Relaxed surfaces of CaNSr (P3m1)

Miller indices refer to the conventional cell with roughly a = 3.7 Å, c = 13.2 Å. A slab's termination, or an adsorbate's site, needn't be the most stable one. Unless it was free, the lattice is the bulk crystal's, which may come from another functional.

A (0001) slab (2 Ca, 2 N and 2 Sr atoms), relaxed in r2SCAN+rVV10 with the first 2 atoms held:
6
Lattice="3.6935 0 0 -1.8468 3.1987 0 0 0 24.5747" pbc="T T F"
Ca 0 2.132 10.314
Ca 0 0 14.261
Sr 0 0 7.69
N 1.847 1.066 9.038
N 0 2.132 15.533
Sr 1.847 1.066 16.884

A (0001) slab (2 Ca, 2 N and 2 Sr atoms), relaxed in r2SCAN+rVV10 with the first 2 atoms held:
6
Lattice="3.6935 0 0 -1.8468 3.1987 0 0 0 24.8417" pbc="T T F"
Sr 1.847 1.066 10.313
Sr 0 0 14.528
Ca 0 0 7.702
N 0 2.132 8.833
N 1.847 1.066 16.009
Ca 0 2.132 17.145

A (10-15) slab (12 Ca, 12 N and 12 Sr atoms), relaxed in r2SCAN+rVV10 with the first 15 atoms held:
36
Lattice="3.6935 0 0 1.8468 20.8579 0 0 0 29.0392" pbc="T T F"
Ca 1.847 17.22 11.807
Sr 3.694 5.65 12.935
Sr 3.694 19.715 13.126
N 1.847 7.37 13.328
N 3.694 17.176 13.415
Ca 3.694 8.963 13.571
Ca 3.694 14.767 13.86
Sr 1.847 3.198 14.989
Sr 1.847 17.262 15.179
N 3.694 4.917 15.382
N 1.847 14.723 15.468
Ca 1.847 6.511 15.624
Ca 1.847 12.315 15.913
Sr 3.694 0.745 17.042
Sr 3.694 14.81 17.233
Ca 3.694 1.089 7.683
Sr 3.694 10.872 8.859
N 1.847 0.874 9.045
N 1.847 12.443 9.531
Ca 3.694 13.927 9.699
Ca 3.694 19.523 9.775
Sr 3.694 1.363 10.832
Sr 1.847 8.175 10.847
N 3.694 9.827 11.24
N 1.847 19.59 11.323
Ca 1.847 11.436 11.653
Ca 3.694 9.821 17.436
N 1.847 2.519 17.493
N 3.694 12.228 17.535
Ca 3.694 4.075 17.683
N 1.847 9.429 18.969
Sr 1.847 11.894 19.288
N 3.694 0.027 19.397
Sr 3.694 19.185 19.411
Ca 1.847 1.553 19.702
Sr 3.694 8.112 19.957

A (01-13) slab (10 Ca, 10 N and 10 Sr atoms), relaxed in r2SCAN+rVV10 with the first 12 atoms held:
30
Lattice="3.6935 0 0 -1.8468 16.4726 0 0 0 29.0555" pbc="T T F"
Ca 0 1.605 12.334
N 1.847 3.205 12.498
Sr 0 4.971 12.544
Ca 1.847 13.627 12.9
Sr 0 10.881 13.556
N 0 13.265 14.471
Ca 1.847 3.468 14.933
N 0 5.068 15.098
Sr 1.847 6.835 15.144
Ca 0 15.49 15.5
Sr 1.847 12.744 16.156
N 1.847 15.129 17.07
Ca 1.847 10.391 7.705
N 0 10.093 9.042
Ca 0 16.257 9.787
Sr 1.847 2.972 9.861
N 0 1.257 10.018
Ca 0 11.988 10.391
Sr 1.847 9.109 10.611
N 1.847 11.441 11.861
Ca 0 5.349 17.526
Ca 0 0.959 17.677
N 1.847 6.896 17.707
Sr 0 8.738 17.742
Sr 0 14.901 18.878
N 1.847 0.917 19.271
Ca 1.847 7.172 20.102
N 0 8.761 20.208
Sr 0 1.902 20.571
Sr 1.847 10.349 20.697

A (10-13) slab (10 Ca, 10 N and 10 Sr atoms), relaxed in r2SCAN+rVV10 with the first 12 atoms held:
30
Lattice="3.6935 0 0 1.8468 16.4726 0 0 0 29.0553" pbc="T T F"
Ca 1.847 14.351 12.9
Sr 1.847 0.623 13.556
Ca 1.847 8.658 14.067
N 3.694 7.054 14.229
Sr 1.847 5.291 14.277
N 3.694 14.709 14.468
Ca 3.694 12.487 15.5
Sr 1.847 15.233 16.155
Ca 3.694 6.794 16.667
N 1.847 5.191 16.829
Sr 3.694 3.428 16.877
N 1.847 12.845 17.068
Ca 3.694 0.844 7.734
N 1.847 1.328 9.024
Sr 1.847 9.22 9.021
Ca 1.847 12.388 8.992
N 3.694 10.917 9.228
Ca 3.694 15.958 10.423
Sr 3.694 2.367 10.54
Ca 3.694 10.524 11.548
N 1.847 8.888 11.588
Sr 3.694 7.154 11.652
N 3.694 0.059 11.877
Ca 1.847 10.537 17.649
Sr 3.694 13.06 18.861
N 3.694 10.576 19.234
N 3.694 3.313 19.333
Ca 1.847 4.901 19.268
Sr 1.847 1.71 19.786
Sr 1.847 9.57 20.518
